Relaxed point defects in Hf3ZrO8 (P-1)

Each is one defect in a periodic cell, named by the atoms that it adds and removes. Nearby atoms may have rearranged, and its site needn't be the most stable one. Unless it was free, the lattice is the bulk crystal's, which may come from another functional.

Tc in place of one Zr atom (Hf48O128TcZr15, charge +2, atomic moments summing to 0.9 μB), relaxed in r2SCAN:
192
Lattice="-8.469 10.4936 0.0014 -10.2303 0.0445 10.3886 10.2664 -0.026 10.3815" pbc="T T T"
O -3.994 5.133 1.326
O -8.242 10.385 1.325
O -1.621 3.39 1.702
O -5.845 8.653 1.702
Hf -0.9 1.52 2.351
Hf -5.124 6.771 2.371
Zr -3.344 3.717 2.817
Zr -7.57 8.974 2.808
O -2.569 1.824 3.504
O -6.821 7.072 3.489
O -0.231 0.174 3.872
O -4.922 2.743 3.939
O 0.309 2.824 3.865
O -4.464 5.376 3.866
O -9.153 8.01 3.939
O -4.026 7.976 3.936
O -7.269 4.464 4.324
O -2.13 4.451 4.311
O -11.501 9.711 4.322
O -6.351 9.743 4.279
Hf -3.787 1.105 4.977
Hf 1.331 1.076 5.007
Hf -2.899 6.337 4.974
Hf -8.016 6.356 4.976
Hf -5.559 4.167 5.412
Hf -0.451 4.171 5.429
Hf -9.799 9.414 5.415
Hf -4.663 9.394 5.406
O 3.062 0.808 6.034
O -1.158 6.048 6.046
O -2.072 0.81 6.071
O -6.302 6.059 6.067
O -4.413 2.53 6.448
O 0.681 2.519 6.404
O -8.645 7.778 6.449
O -3.519 7.761 6.441
O -9.104 5.148 6.544
O -3.971 5.134 6.53
O 1.156 5.116 6.501
O -13.337 10.387 6.528
O -8.198 10.383 6.516
O -3.096 10.362 6.515
O 3.48 3.414 6.842
O -6.744 3.463 6.913
O -1.622 3.454 6.911
O -10.975 8.704 6.913
O -5.858 8.696 6.892
O -0.727 8.678 6.907
Zr -6.003 1.547 7.564
Zr -0.887 1.535 7.575
Zr 4.251 1.515 7.569
Zr -10.228 6.796 7.582
Zr -5.103 6.787 7.561
Zr 0.014 6.773 7.582
Hf -8.451 3.738 8.014
Hf -3.332 3.728 8.014
Hf 1.801 3.716 8.008
Hf -12.686 8.989 8.012
Hf -7.564 8.98 8.011
Hf -2.437 8.96 8.012
O -2.602 1.847 8.681
O 2.522 1.829 8.653
O -7.714 1.866 8.691
O -11.944 7.111 8.694
O -6.82 7.1 8.683
O -1.71 7.073 8.672
O 0.684 5.35 9.049
O -5.336 0.142 9.068
O -0.216 0.124 9.056
O 4.91 0.102 9.052
O 5.351 2.739 9.12
O -4.891 2.774 9.136
O 0.235 2.76 9.119
O -9.549 5.382 9.111
O -4.465 5.362 9.078
O -14.25 8.029 9.137
O -9.119 8.021 9.138
O -4.002 7.999 9.13
O 1.126 7.983 9.127
O -10.009 2.777 9.169
O 3.008 4.439 9.473
O -12.355 4.481 9.523
O -7.243 4.475 9.497
O -2.137 4.461 9.496
O -16.599 9.747 9.506
O -11.497 9.729 9.5
O -6.366 9.706 9.492
O -1.242 9.683 9.496
Hf -8.887 1.129 10.184
Hf -3.781 1.113 10.169
Hf 1.352 1.095 10.167
Hf 6.467 1.072 10.167
Hf -2.876 6.345 10.179
Hf 2.244 6.319 10.171
Hf -13.111 6.367 10.182
Hf -7.976 6.367 10.161
Hf 4.703 4.135 10.6
Hf -10.652 4.162 10.63
Hf -5.545 4.204 10.563
Hf -0.428 4.154 10.594
Hf -14.899 9.429 10.598
Hf -9.793 9.417 10.592
Hf -4.665 9.399 10.599
Hf 0.465 9.377 10.592
O -7.191 0.84 11.304
O -2.088 0.809 11.281
O 3.05 0.79 11.267
O 8.179 0.769 11.269
O -6.293 6.047 11.28
O -1.176 6.038 11.272
O 3.95 6.016 11.268
O -11.357 6.053 11.277
O -4.552 2.544 11.646
O 0.679 2.488 11.631
O 5.821 2.474 11.632
O -8.672 7.716 11.644
O -3.543 7.74 11.637
O 1.592 7.724 11.632
O -13.77 7.771 11.641
O -9.508 2.544 11.699
O -3.991 5.141 11.715
O 1.136 5.122 11.704
O -13.344 10.414 11.719
O -8.236 10.377 11.706
O -3.103 10.372 11.705
O -9.018 5.045 11.828
O -1.621 3.414 12.081
O 3.52 3.4 12.086
O -6.924 3.493 12.14
O -0.709 8.648 12.091
O -10.953 8.674 12.096
O -5.847 8.658 12.092
Hf -5.984 1.53 12.772
Hf -0.877 1.535 12.758
Hf 4.246 1.518 12.756
Hf -10.232 6.805 12.773
Hf -5.1 6.789 12.769
Hf 0.023 6.767 12.757
Zr -3.317 3.742 13.204
Zr 1.801 3.713 13.201
Zr -12.674 8.992 13.199
Zr -7.557 8.974 13.2
Zr -2.432 8.962 13.197
Tc -8.412 3.746 13.262
O -2.608 1.822 13.85
O -7.754 1.96 13.835
O 2.539 1.801 13.861
O -6.821 7.046 13.875
O -1.687 7.048 13.862
O -11.924 7.083 13.874
O -0.23 0.13 14.243
O 4.904 0.119 14.244
O -5.357 0.165 14.24
O -9.514 5.341 14.214
O 0.204 2.736 14.326
O -4.948 2.761 14.318
O -4.47 5.375 14.256
O 0.671 5.372 14.251
O -9.157 7.983 14.339
O -4.021 7.979 14.325
O -7.337 4.42 14.601
O -2.136 4.45 14.717
O -11.497 9.721 14.712
O -6.369 9.693 14.706
Hf -3.76 1.112 15.363
Hf 1.354 1.096 15.356
Hf -8.017 6.409 15.389
Hf -2.865 6.351 15.358
Hf -5.474 4.157 15.821
Hf -0.408 4.162 15.801
Hf -9.778 9.436 15.802
Hf -4.647 9.406 15.793
O -2.055 0.828 16.448
O 3.064 0.797 16.448
O -6.302 6.021 16.416
O -1.163 6.052 16.454
O -4.387 2.547 16.825
O 0.733 2.519 16.84
O -8.625 7.796 16.835
O -3.509 7.757 16.833
O -3.963 5.126 16.913
O -8.2 10.384 16.912
O -1.59 3.457 17.303
O -5.841 8.683 17.281
Zr -0.854 1.539 17.962
Zr -5.098 6.784 17.955
Hf -3.284 3.737 18.419
Hf -7.534 8.994 18.404
O -2.578 1.854 19.067
O -6.813 7.101 19.057
O -0.183 0.13 19.45
O -4.4 5.38 19.449

Tc in place of one Zr atom (Hf24O64TcZr7, charge +3), loosely relaxed in HSE06:
96
Lattice="1.7794 10.4583 -0.0022 -9.3587 5.2644 0.0025 -0.8717 -5.2199 10.3862" pbc="T T T"
Hf -4.633 9.437 0.141
Hf -0.461 4.1 0.214
Hf -5.556 4.159 0.208
Hf 0.43 9.346 0.181
O -2.09 0.767 0.88
O -6.319 6.038 0.914
O -1.125 5.984 0.915
O -5.443 11.233 0.908
O -4.454 2.51 1.248
O -7.838 12.88 1.239
O -9.153 5.096 1.31
O -3.994 5.145 1.337
O -8.654 7.717 1.288
O -3.718 7.776 1.258
O -3.121 10.371 1.324
O -8.184 10.128 1.569
O -6.771 3.401 1.676
O -1.634 3.352 1.674
O -0.765 8.63 1.693
O -6.12 8.685 1.818
Hf -0.904 1.489 2.32
Hf -5.116 6.72 2.396
Hf -0.047 6.807 2.412
Hf -4.241 12.016 2.375
Zr -8.452 3.738 2.809
Zr -3.322 3.704 2.809
Zr -2.467 8.983 2.82
Tc -7.549 8.985 2.868
O -6.92 7.162 3.422
O -2.545 1.84 3.509
O -1.744 7.086 3.487
O -5.946 12.294 3.504
O 0.367 2.923 3.794
O -0.211 0.2 3.875
O -4.9 2.744 3.929
O -4.47 5.377 3.86
O 0.721 5.367 3.866
O -4.093 7.99 3.924
O 1.083 7.998 3.946
O -3.597 10.601 3.867
O -6.498 9.606 4.14
O -7.239 4.497 4.275
O -2.12 4.475 4.294
O -1.265 9.7 4.31
Hf -3.77 1.123 4.969
Hf -8.007 6.316 5.022
Hf -2.897 6.328 4.977
Hf -7.159 11.678 5.017
Hf -1.347 -1.038 5.428
Hf -5.55 4.15 5.413
Hf -0.452 4.203 5.438
Hf -4.584 9.384 5.442
O -7.23 0.756 6.025
O -2.082 0.815 6.09
O -6.298 6.038 6.054
O -1.177 6.043 6.067
O -4.433 2.521 6.447
O -8.689 7.792 6.367
O -3.514 7.773 6.433
O -4.884 -0.108 6.53
O -9.546 2.574 6.457
O -3.985 5.135 6.526
O -8.206 10.402 6.508
O -9.1 5.167 6.551
O -5.88 8.654 6.813
O -2.504 -1.784 6.917
O -6.767 3.433 6.883
O -1.622 3.436 6.902
Zr -5.09 6.791 7.548
Zr -6.016 1.546 7.562
Zr -0.875 1.546 7.584
Zr 0.008 6.777 7.595
Hf -4.198 -1.496 8.03
Hf -8.446 3.739 8.028
Hf -3.321 3.712 8.003
Hf -7.544 9.007 7.991
O -7.713 1.869 8.679
O -2.571 1.851 8.708
O -6.802 7.114 8.656
O -1.698 7.091 8.687
O 0.692 5.348 9.049
O -0.65 -2.488 9.144
O -0.172 0.126 9.136
O -5.3 0.151 9.07
O -4.875 2.76 9.119
O 0.271 2.766 9.089
O -4.468 5.355 9.076
O -4.001 7.997 9.113
O -3.007 -0.765 9.519
O -7.241 4.47 9.521
O -2.14 4.469 9.482
O -6.333 9.717 9.46
Hf -7.94 6.392 10.114
Hf -8.881 1.11 10.175
Hf -3.761 1.107 10.179
Hf -2.878 6.344 10.171

Tc in place of one Zr atom (Hf24O64TcZr7, charge +2, atomic moments summing to 1 μB), loosely relaxed in HSE06:
96
Lattice="1.7794 10.4583 -0.0022 -9.3587 5.2644 0.0025 -0.8717 -5.2199 10.3862" pbc="T T T"
Hf -0.425 4.121 0.244
Hf -5.563 4.163 0.214
Hf -4.673 9.425 0.172
Hf 0.436 9.363 0.195
O -2.089 0.78 0.891
O -6.324 6.045 0.92
O -1.151 6.003 0.899
O -5.427 11.256 0.895
O -7.817 12.934 1.248
O -4.455 2.507 1.253
O -9.142 5.131 1.317
O -4.005 5.146 1.334
O -8.647 7.755 1.311
O -3.692 7.766 1.257
O -3.123 10.36 1.326
O -8.161 10.25 1.45
O -6.765 3.408 1.687
O -1.633 3.375 1.687
O -0.752 8.619 1.689
O -6.088 8.709 1.755
Hf -0.893 1.518 2.344
Hf -5.12 6.753 2.386
Hf -0.009 6.764 2.378
Hf -4.236 12.011 2.376
Zr -8.457 3.739 2.809
Zr -3.328 3.713 2.81
Zr -2.447 8.965 2.815
Tc -7.542 8.969 2.88
O -2.558 1.837 3.507
O -1.714 7.059 3.476
O -6.886 7.203 3.451
O -5.94 12.297 3.503
O 0.725 5.294 3.817
O -0.226 0.168 3.873
O -4.906 2.75 3.932
O 0.325 2.833 3.856
O -4.474 5.391 3.853
O -4.059 7.985 3.925
O 1.084 7.958 3.945
O -3.591 10.602 3.868
O -6.478 9.643 4.185
O -7.24 4.52 4.265
O -2.135 4.463 4.305
O -1.26 9.69 4.311
Hf -3.775 1.116 4.971
Hf -8.027 6.337 5.007
Hf -2.889 6.331 4.969
Hf -7.15 11.634 4.998
Hf -1.341 -1.06 5.422
Hf -5.558 4.164 5.408
Hf -0.452 4.168 5.428
Hf -4.604 9.377 5.43
O -7.225 0.764 6.033
O -2.082 0.804 6.087
O -6.311 6.05 6.054
O -1.167 6.036 6.054
O -4.433 2.52 6.447
O -8.687 7.777 6.409
O -3.526 7.765 6.436
O -4.886 -0.113 6.527
O -9.546 2.553 6.457
O -3.993 5.133 6.523
O -9.104 5.155 6.534
O -8.214 10.38 6.5
O -5.881 8.661 6.832
O -2.506 -1.792 6.913
O -6.771 3.431 6.869
O -1.629 3.433 6.901
Zr -6.015 1.548 7.56
Zr -0.884 1.537 7.588
Zr -5.107 6.787 7.56
Zr 0.007 6.768 7.583
Hf -4.195 -1.498 8.036
Hf -8.449 3.739 8.021
Hf -3.331 3.719 8.01
Hf -7.551 8.99 8.006
O -7.71 1.872 8.682
O -2.585 1.856 8.7
O -6.813 7.114 8.677
O -1.702 7.083 8.683
O 0.694 5.351 9.05
O -5.311 0.148 9.065
O -0.186 0.123 9.104
O -4.887 2.767 9.125
O 0.255 2.76 9.111
O -4.463 5.359 9.076
O -4 8 9.121
O -0.644 -2.486 9.159
O -3.001 -0.763 9.515
O -7.232 4.486 9.478
O -2.134 4.469 9.485
O -6.34 9.727 9.471
Hf -8.885 1.127 10.182
Hf -3.765 1.102 10.173
Hf -2.881 6.339 10.174
Hf -7.972 6.364 10.154

Tc in place of one Zr atom (Hf24O64TcZr7, charge +1, atomic moments summing to 1.9 μB), relaxed in HSE06:
96
Lattice="1.7794 10.4583 -0.0022 -9.3587 5.2644 0.0025 -0.8717 -5.2199 10.3862" pbc="T T T"
Hf -0.433 4.147 0.233
Hf -5.565 4.165 0.217
Hf -4.695 9.411 0.207
Hf 0.441 9.377 0.202
O -2.087 0.793 0.892
O -6.326 6.05 0.921
O -1.176 6.018 0.89
O -5.43 11.267 0.894
O -7.803 12.97 1.247
O -4.454 2.504 1.254
O -4.009 5.141 1.331
O -9.136 5.161 1.325
O -8.628 7.788 1.32
O -3.652 7.75 1.256
O -3.124 10.356 1.325
O -8.199 10.334 1.396
O -6.758 3.418 1.691
O -1.625 3.387 1.692
O -0.744 8.624 1.687
O -5.997 8.7 1.757
Hf -0.894 1.529 2.368
Hf -5.126 6.782 2.389
Hf 0.004 6.759 2.364
Hf -4.234 12.009 2.375
Zr -8.456 3.739 2.814
Zr -3.332 3.718 2.812
Tc -7.584 8.938 2.828
Zr -2.439 8.958 2.815
O -2.572 1.829 3.5
O -1.699 7.048 3.474
O -6.859 7.203 3.493
O -5.924 12.322 3.501
O 0.71 5.254 3.796
O -0.229 0.144 3.873
O -4.908 2.755 3.936
O 0.262 2.775 3.892
O -4.474 5.394 3.856
O 1.087 7.931 3.936
O -4.033 7.98 3.925
O -3.573 10.607 3.86
O -6.41 9.682 4.223
O -7.239 4.527 4.268
O -2.142 4.454 4.31
O -1.249 9.681 4.31
Hf -3.78 1.104 4.977
Hf -2.887 6.335 4.969
Hf -8.025 6.351 4.999
Hf -7.126 11.572 4.959
Hf -1.329 -1.081 5.418
Hf -0.444 4.146 5.422
Hf -5.56 4.171 5.41
Hf -4.669 9.382 5.396
O -7.22 0.786 6.048
O -1.164 6.032 6.046
O -2.079 0.793 6.083
O -6.315 6.052 6.066
O -4.43 2.519 6.448
O -8.679 7.769 6.432
O -3.537 7.755 6.434
O -4.893 -0.112 6.518
O -9.546 2.535 6.45
O -9.108 5.144 6.53
O -3.992 5.127 6.522
O -8.223 10.365 6.505
O -2.509 -1.798 6.907
O -6.765 3.436 6.875
O -1.633 3.428 6.899
O -5.873 8.669 6.871
Zr -6.011 1.546 7.558
Zr -0.888 1.533 7.583
Zr -5.111 6.785 7.567
Zr 0.011 6.763 7.57
Hf -4.208 -1.5 8.016
Hf -8.45 3.737 8.014
Hf -3.335 3.724 8.015
Hf -7.554 8.982 8.011
O -7.71 1.871 8.683
O -2.593 1.857 8.693
O -6.82 7.111 8.685
O -1.705 7.079 8.673
O -5.322 0.146 9.06
O -0.197 0.126 9.085
O -4.894 2.771 9.134
O 0.243 2.761 9.122
O -4.457 5.364 9.072
O 0.695 5.357 9.053
O -3.998 8.003 9.128
O -0.645 -2.482 9.166
O -3.011 -0.762 9.501
O -7.246 4.484 9.485
O -2.129 4.47 9.485
O -6.348 9.729 9.484
Hf -8.882 1.131 10.179
Hf -3.774 1.106 10.169
Hf -2.882 6.339 10.169
Hf -7.988 6.363 10.168

Tc in place of one Zr atom (Hf24O64TcZr7, charge -1), loosely relaxed in HSE06:
96
Lattice="1.7794 10.4583 -0.0022 -9.3587 5.2644 0.0025 -0.8717 -5.2199 10.3862" pbc="T T T"
Hf -5.579 4.17 0.219
Hf -4.717 9.389 0.238
Hf 0.438 9.383 0.218
Hf -0.423 4.147 0.253
O -2.1 0.789 0.892
O -6.339 6.048 0.906
O -1.22 6.013 0.907
O -5.425 11.284 0.874
O -8.704 7.763 1.241
O -4.468 2.499 1.253
O -4.026 5.133 1.324
O -9.139 5.162 1.33
O -3.595 7.731 1.256
O -8.24 10.418 1.307
O -3.126 10.354 1.324
O -7.796 12.997 1.253
O -6.755 3.426 1.703
O -1.657 3.396 1.695
O -0.743 8.618 1.691
O -5.896 8.68 1.715
Hf -0.885 1.55 2.381
Hf 0.014 6.733 2.366
Hf -5.163 6.825 2.386
Hf -4.241 12.002 2.37
Zr -8.466 3.738 2.816
Zr -3.35 3.725 2.815
Tc -7.634 8.91 2.816
Zr -2.443 8.944 2.813
O -2.618 1.814 3.474
O -1.702 7.041 3.478
O -6.852 7.135 3.515
O -5.927 12.32 3.485
O 0.64 5.296 3.838
O -0.242 0.103 3.86
O 0.12 2.68 3.939
O -4.929 2.759 3.941
O -4.483 5.395 3.861
O 1.087 7.928 3.924
O -4.02 7.982 3.937
O -3.566 10.612 3.857
O -2.165 4.446 4.319
O -7.262 4.503 4.295
O -6.369 9.708 4.318
O -1.252 9.671 4.313
Hf -7.117 11.524 4.933
Hf -3.787 1.101 4.973
Hf -2.895 6.335 4.969
Hf -8.031 6.372 4.967
Hf -1.321 -1.092 5.407
Hf -0.419 4.134 5.379
Hf -5.568 4.182 5.408
Hf -4.71 9.404 5.386
O -7.203 0.827 6.071
O -2.078 0.795 6.068
O -1.182 6.031 6.053
O -6.318 6.059 6.074
O -9.553 2.535 6.438
O -4.427 2.525 6.447
O -3.541 7.746 6.446
O -4.881 -0.099 6.528
O -9.117 5.142 6.52
O -3.996 5.123 6.52
O -8.657 7.774 6.45
O -8.228 10.363 6.52
O -2.518 -1.799 6.897
O -1.628 3.431 6.894
O -6.755 3.452 6.891
O -5.854 8.688 6.92
Zr -0.889 1.538 7.566
Zr -6.007 1.554 7.565
Zr -5.123 6.786 7.573
Zr 0.009 6.76 7.553
Hf -4.216 -1.499 8.013
Hf -8.46 3.745 8.005
Hf -3.331 3.728 8.012
Hf -7.561 8.974 8.015
O -7.718 1.873 8.683
O -2.598 1.854 8.684
O -6.835 7.105 8.682
O -1.708 7.078 8.671
O -0.654 -2.469 9.129
O -5.337 0.146 9.062
O -0.214 0.128 9.052
O -4.893 2.775 9.134
O 0.228 2.757 9.134
O -4.438 5.375 9.053
O 0.682 5.359 9.055
O -3.998 8.008 9.136
O -3.017 -0.763 9.493
O -7.259 4.486 9.477
O -2.128 4.464 9.486
O -6.37 9.719 9.499
Hf -8.903 1.143 10.176
Hf -3.779 1.1 10.174
Hf -2.885 6.337 10.167
Hf -8.02 6.352 10.185

Tc in place of one Zr atom (Hf24O64TcZr7, charge -2, atomic moments summing to 1 μB), loosely relaxed in HSE06:
96
Lattice="1.7794 10.4583 -0.0022 -9.3587 5.2644 0.0025 -0.8717 -5.2199 10.3862" pbc="T T T"
Hf -5.576 4.171 0.217
Hf -4.694 9.387 0.223
Hf 0.441 9.387 0.236
Hf -0.411 4.159 0.261
O -2.092 0.792 0.9
O -6.331 6.046 0.875
O -1.233 6.016 0.919
O -5.418 11.289 0.863
O -8.719 7.737 1.167
O -3.534 7.728 1.242
O -4.464 2.504 1.25
O -4.026 5.136 1.326
O -9.129 5.162 1.335
O -3.116 10.366 1.319
O -8.27 10.452 1.304
O -7.79 13.01 1.257
O -6.741 3.433 1.71
O -1.651 3.406 1.7
O -0.741 8.63 1.703
O -5.807 8.659 1.68
Hf -0.853 1.577 2.393
Hf 0.009 6.741 2.391
Hf -5.148 6.813 2.366
Hf -4.245 12 2.364
Zr -3.346 3.721 2.821
Zr -8.461 3.751 2.822
Tc -7.585 8.747 2.753
Zr -2.456 8.943 2.808
O -2.631 1.811 3.459
O -6.823 6.979 3.505
O -1.728 7.058 3.485
O -5.936 12.306 3.466
O -0.232 0.112 3.859
O -4.934 2.752 3.941
O -4.477 5.379 3.864
O -4.038 7.979 3.934
O 1.102 7.985 3.909
O -3.572 10.608 3.852
O 0.044 2.66 3.988
O 0.517 5.486 3.974
O -7.282 4.459 4.34
O -2.169 4.451 4.322
O -6.405 9.682 4.333
O -1.255 9.675 4.311
Hf -7.139 11.522 4.913
Hf -3.787 1.098 4.965
Hf -2.903 6.334 4.976
Hf -8.034 6.378 4.969
Hf -1.317 -1.083 5.398
Hf -5.569 4.179 5.41
Hf -0.4 4.159 5.357
Hf -4.742 9.406 5.377
O -7.203 0.827 6.064
O -2.077 0.802 6.064
O -1.228 6.03 6.106
O -6.32 6.053 6.086
O -9.56 2.54 6.422
O -4.421 2.524 6.44
O -3.55 7.748 6.448
O -4.88 -0.098 6.524
O -9.117 5.146 6.52
O -4.001 5.12 6.524
O -8.641 7.779 6.469
O -8.227 10.373 6.545
O -2.522 -1.795 6.886
O -6.747 3.448 6.901
O -1.62 3.434 6.894
O -5.859 8.687 6.93
Zr -6.005 1.549 7.554
Zr -0.882 1.547 7.559
Zr -5.128 6.786 7.576
Zr 0.008 6.764 7.551
Hf -4.215 -1.495 8.01
Hf -8.459 3.747 8.004
Hf -3.317 3.732 8.005
Hf -7.571 8.968 8.019
O -7.721 1.866 8.664
O -2.588 1.857 8.681
O -6.838 7.098 8.688
O -1.701 7.092 8.684
O -0.213 0.13 9.044
O -4.421 5.384 9.048
O -0.655 -2.462 9.1
O -5.335 0.146 9.056
O -4.884 2.774 9.121
O 0.223 2.756 9.145
O 0.677 5.357 9.062
O -3.995 8.012 9.135
O -3.012 -0.759 9.488
O -7.262 4.481 9.482
O -2.124 4.466 9.492
O -6.369 9.704 9.499
Hf -8.903 1.137 10.154
Hf -3.767 1.103 10.169
Hf -8.032 6.347 10.203
Hf -2.871 6.343 10.175

Tc in place of one Zr atom (Hf24O64TcZr7, charge -3), loosely relaxed in HSE06:
96
Lattice="1.7794 10.4583 -0.0022 -9.3587 5.2644 0.0025 -0.8717 -5.2199 10.3862" pbc="T T T"
Hf -5.55 4.199 0.206
Hf -4.686 9.4 0.24
Hf 0.454 9.404 0.237
Hf -0.395 4.19 0.262
O -6.217 6.149 0.718
O -5.378 11.358 0.805
O -2.082 0.812 0.892
O -1.246 6.035 0.923
O -4.455 2.499 1.242
O -3.54 7.744 1.242
O -8.658 7.759 1.217
O -3.97 5.074 1.272
O -9.127 5.188 1.315
O -3.102 10.379 1.309
O -8.291 10.535 1.252
O -7.76 13.058 1.261
O -1.609 3.416 1.702
O -0.738 8.643 1.694
O -6.69 3.507 1.752
O -5.752 8.811 1.788
Hf -0.826 1.576 2.39
Hf 0.034 6.761 2.381
Hf -5.349 6.93 2.433
Hf -4.238 12.015 2.354
Zr -3.34 3.744 2.794
Zr -8.417 3.815 2.837
Zr -2.474 8.927 2.79
Tc -7.418 8.42 2.968
O -7.17 6.357 3.176
O -2.614 1.824 3.45
O -5.954 12.29 3.404
O -1.715 7.065 3.484
O -3.572 10.615 3.834
O -0.287 0.095 3.865
O -4.926 2.757 3.928
O -4.483 5.382 3.862
O 0.551 5.483 3.95
O 1.114 7.988 3.907
O 0.063 2.648 3.996
O -4.038 7.981 3.951
O -2.154 4.462 4.306
O -1.266 9.673 4.308
O -6.402 9.688 4.375
O -7.372 4.284 4.523
Hf -3.777 1.102 4.942
Hf -7.131 11.555 4.901
Hf -2.906 6.335 4.955
Hf -8.033 6.355 4.967
Hf -0.376 4.176 5.348
Hf -1.313 -1.075 5.38
Hf -5.56 4.176 5.394
Hf -4.718 9.415 5.387
O -7.169 0.881 6.022
O -6.26 6.125 5.976
O -2.084 0.811 6.06
O -1.214 6.041 6.095
O -4.419 2.534 6.422
O -9.553 2.562 6.424
O -3.538 7.755 6.447
O -4.875 -0.089 6.509
O -3.994 5.132 6.532
O -9.122 5.172 6.522
O -8.647 7.812 6.482
O -8.21 10.395 6.538
O -2.513 -1.785 6.886
O -1.625 3.451 6.882
O -6.681 3.523 6.991
O -5.832 8.73 6.956
Zr 0.013 6.776 7.543
Zr -5.997 1.571 7.555
Zr -0.887 1.564 7.552
Zr -5.115 6.798 7.564
Hf -4.199 -1.48 8.008
Hf -3.316 3.738 8.008
Hf -8.449 3.769 8.005
Hf -7.569 8.981 8.012
O -7.754 1.856 8.598
O -6.852 7.079 8.625
O -2.592 1.87 8.684
O -1.695 7.1 8.678
O -5.323 0.148 9.022
O -0.204 0.146 9.022
O -4.425 5.39 9.045
O 0.682 5.372 9.048
O -0.642 -2.45 9.129
O -4.888 2.782 9.127
O -3.989 8.02 9.129
O 0.228 2.77 9.153
O -2.993 -0.749 9.477
O -7.286 4.464 9.537
O -2.118 4.479 9.485
O -6.386 9.696 9.528
Hf -3.793 1.111 10.201
Hf -8.885 1.161 10.162
Hf -8.029 6.372 10.207
Hf -2.867 6.351 10.172
